Relaxed structures from a DFT study of the aqueous equilibrium [Cr(H2O)6]³⁺ + C5H7O2⁻ ⇌ [Cr(C5H7O2)(H2O)4]²⁺ + 2 H2O; ligand, in any protonation state: acetylacetonate

They can include metastable forms and fragments. Learned potentials proposed many of the starting structures.

A dissolved species (5 C, 1 Cr, 15 H and 6 O atoms, charge +2, quartet), relaxed in B3LYP-D4 in a continuum of water:
27
pbc="F F F"
Cr 0.945 0.044 0.814
C -0.442 1.5 -2.892
C -0.47 0.732 -1.608
O 0.586 0.855 -0.873
C -1.576 -0.054 -1.26
C -1.668 -0.808 -0.08
C -2.887 -1.622 0.22
O -0.74 -0.858 0.813
H -1.364 1.368 -3.47
H -0.289 2.568 -2.671
H 0.423 1.166 -3.49
H -2.416 -0.085 -1.95
H -3.325 -1.276 1.17
H -3.635 -1.552 -0.579
H -2.592 -2.674 0.364
O 0.124 1.637 1.753
O 1.334 -0.782 2.638
O 2.778 0.953 0.957
O 1.866 -1.492 -0.117
H 0.476 1.865 2.632
H 0.083 2.466 1.245
H 0.847 -1.587 2.884
H 2.264 -0.926 2.889
H 2.785 1.926 0.944
H 3.454 0.666 0.319
H 1.892 -2.339 0.363
H 1.548 -1.693 -1.015

A dissolved species (5 C, 1 Cr, 15 H and 6 O atoms, charge +2, quartet), relaxed in B3LYP-D4 in a continuum of water:
27
pbc="F F F"
Cr 0.285 -0.931 -0.722
C -1.811 2.728 -0.518
C -0.978 1.58 -0.04
O -0.745 0.667 -0.92
C -0.501 1.531 1.278
C 0.282 0.49 1.794
C 0.746 0.506 3.217
O 0.656 -0.538 1.107
H -2.777 2.344 -0.885
H -1.982 3.469 0.272
H -1.306 3.205 -1.373
H -0.757 2.354 1.943
H 0.394 1.394 3.755
H 0.386 -0.405 3.723
H 1.848 0.472 3.236
O 1.97 0.04 -1.273
O -1.337 -2.001 -0.165
O 1.359 -2.673 -0.592
O -0.133 -1.376 -2.668
H 2.7 0.044 -0.628
H -2.045 -2.091 -0.827
H -0.308 -0.633 -3.271
H 0.858 -3.503 -0.68
H 0.461 -1.987 -3.138
H 2.358 -0.197 -2.133
H -1.768 -1.722 0.662
H 2.147 -2.764 -1.155

A dissolved species (5 C, 1 Cr, 15 H and 6 O atoms, charge +2, quartet), relaxed in B3LYP-D4 in a continuum of water:
27
pbc="F F F"
Cr 0.368 1.07 -0.448
C -2.846 -1.659 -0.524
C -1.518 -1.095 -0.127
O -1.216 0.034 -0.677
C -0.688 -1.769 0.779
C 0.562 -1.295 1.204
C 1.387 -2.068 2.184
O 1.084 -0.188 0.799
H -3.635 -0.932 -0.271
H -2.868 -1.793 -1.618
H -3.052 -2.616 -0.029
H -1.039 -2.716 1.184
H 2.366 -2.294 1.731
H 0.897 -3 2.491
H 1.578 -1.439 3.069
O -0.524 2.101 1.047
O 2.037 2.214 -0.186
O -0.326 2.468 -1.779
O 1.225 0.123 -2.012
H -0.234 3.019 1.19
H -1.497 2.112 1.043
H 2.828 1.778 0.174
H 2.334 2.777 -0.922
H 0.121 2.512 -2.642
H -0.413 3.384 -1.464
H 0.877 -0.765 -2.212
H 2.194 0.038 -1.986

A dissolved species (5 C, 1 Cr, 15 H and 6 O atoms, charge +2, quartet), relaxed in B3LYP-D4 in a continuum of water:
27
pbc="F F F"
Cr 0.48 1.045 -0.39
C -2.798 -1.594 -0.642
C -1.476 -1.069 -0.177
O -1.104 0.042 -0.725
C -0.721 -1.758 0.78
C 0.529 -1.332 1.256
C 1.278 -2.134 2.274
O 1.114 -0.252 0.867
H -3.573 -0.832 -0.456
H -2.758 -1.756 -1.731
H -3.069 -2.529 -0.138
H -1.127 -2.686 1.177
H 1.46 -1.508 3.163
H 2.263 -2.408 1.863
H 0.733 -3.04 2.565
O -0.465 2.045 1.091
O 2.154 2.154 -0.016
O -0.072 2.517 -1.704
O 1.427 0.088 -1.893
H -0.163 2.949 1.284
H -1.437 2.076 1.049
H 2.952 1.679 0.272
H 2.435 2.794 -0.693
H -0.887 3.006 -1.494
H -0.142 2.262 -2.641
H 2.11 0.581 -2.381
H 0.859 -0.338 -2.56

A dissolved species with 12 outer waters (5 C, 1 Cr, 39 H and 18 O atoms, charge +2, quartet), relaxed in B3LYP-D4 in a continuum of water:
63
pbc="F F F"
Cr -0.804 0.448 0.281
C -2.134 2.153 -3.385
C -2.221 1.496 -2.041
O -1.089 1.261 -1.466
C -3.467 1.163 -1.493
C -3.657 0.502 -0.267
C -5.038 0.168 0.211
O -2.703 0.14 0.511
H -3.123 2.408 -3.784
H -1.513 3.059 -3.311
H -1.626 1.468 -4.084
H -4.354 1.418 -2.071
H -5.208 0.657 1.184
H -5.811 0.483 -0.5
H -5.108 -0.919 0.379
O -1.048 2.28 1.136
O -0.49 -0.418 2.088
O 1.148 0.827 0.204
O -0.576 -1.33 -0.584
H -1.253 2.212 2.111
H -0.246 2.855 1.056
H -1.067 -1.229 2.266
H 0.456 -0.678 2.254
H 1.379 1.791 0.229
H 1.791 0.368 -0.402
H 0.069 -1.953 -0.129
H -0.332 -1.35 -1.55
O 1.386 3.432 0.697
H 1.582 4.114 0.038
H 2.185 3.361 1.288
O -2.05 -2.469 2.54
H -2.842 -2.328 1.998
H -1.624 -3.288 2.173
O 3.57 2.903 2.17
H 3.402 2.819 3.121
H 3.766 1.985 1.861
O -0.681 -4.618 1.58
H -1.136 -5.113 0.882
H 0.039 -4.123 1.121
O -1.54 1.651 3.677
H -0.964 2.04 4.353
H -1.111 0.806 3.426
O 1.19 1.064 -3.097
H 1.148 1.662 -3.858
H 0.433 1.309 -2.518
O 3.051 -0.116 -1.377
H 2.639 0.35 -2.135
H 2.961 -1.077 -1.58
O 4.05 0.331 1.224
H 4.963 0.025 1.339
H 3.853 0.23 0.267
O 2.463 -2.748 -1.931
H 3.009 -3.351 -2.457
H 1.702 -2.486 -2.501
O 2.085 -1.203 2.408
H 2.395 -1.55 3.258
H 2.82 -0.646 2.05
O 0.311 -1.516 -3.106
H -0.286 -1.765 -3.827
H 0.632 -0.603 -3.306
O 1.193 -2.953 0.495
H 1.642 -2.396 1.175
H 1.79 -3.011 -0.285
